Relaxed crystal structures

Sr2CaAlO4F (Fmmm), relaxed in HSE06:
{"group": "Fmmm", "cell": {"a": 9.266, "b": 9.514, "c": 10.971}, "sites": [["Sr", "8f", 0.25, 0.25, 0.25], ["Sr", "8h", 0, 0.168, 0], ["Ca", "8g", 0.3311, 0, 0], ["Al", "8i", 0, 0, 0.2495], ["O", "16m", 0, 0.1402, 0.3542], ["O", "16n", 0.147, 0, 0.1453], ["F", "8e", 0.25, 0.25, 0]]}

LiCaAlF6 (P-31c), relaxed in HSE06:
{"group": "P-31c", "cell": {"a": 5.013, "c": 9.7}, "sites": [["Ca", "2b", 0, 0, 0], ["Li", "2c", "1/3", "2/3", 0.25], ["Al", "2d", "2/3", "1/3", 0.25], ["F", "12i", 0.3765, 0.0305, 0.1439]]}

CaAlF5 (C2/c), relaxed in HSE06:
{"group": "C2/c", "cell": {"a": 8.741, "b": 6.347, "c": 7.365, "beta": 114.96}, "sites": [["Al", "4a", 0, 0, 0], ["Ca", "4e", 0, 0.5416, 0.25], ["F", "4e", 0, 0.943, 0.25], ["F", "8f", -0.0104, 0.2829, 0.0261], ["F", "8f", 0.2214, 1.0162, 0.1128]]}

LiCaAlF6 (R3), relaxed in HSE06:
{"group": "R3", "cell": {"a": 5.041, "c": 15.195}, "sites": [["Al", "3a", 0, 0, 0], ["Ca", "3a", 0, 0, 0.5053], ["Li", "3a", 0, 0, 0.3136], ["F", "9b", 0.2679, 0.3174, 0.0658], ["F", "9b", -0.2946, -0.2893, -0.0723]]}

LiCaAlF6 (P42nm), relaxed in HSE06:
{"group": "P4_2nm", "cell": {"a": 4.81, "c": 9.332}, "sites": [["Al", "2a", 0, 0, 0], ["Ca", "2a", 0, 0, 0.3382], ["Li", "2a", 0, 0, 0.6724], ["F", "4c", 0.1893, 0.1893, 0.1376], ["F", "4c", 0.2333, 0.2333, 0.5065], ["F", "4c", 0.1744, 0.1744, 0.8521]]}

LiCaAlF6 (P31c), relaxed in HSE06:
{"group": "P31c", "cell": {"a": 5.028, "c": 10.149}, "sites": [["Al", "2a", 0, 0, 0], ["Li", "2b", "1/3", "2/3", -0.0288], ["Ca", "2b", "1/3", "2/3", 0.2578], ["F", "6c", 0.2706, 0.3178, 0.0982], ["F", "6c", -0.2959, -0.2896, -0.1083]]}
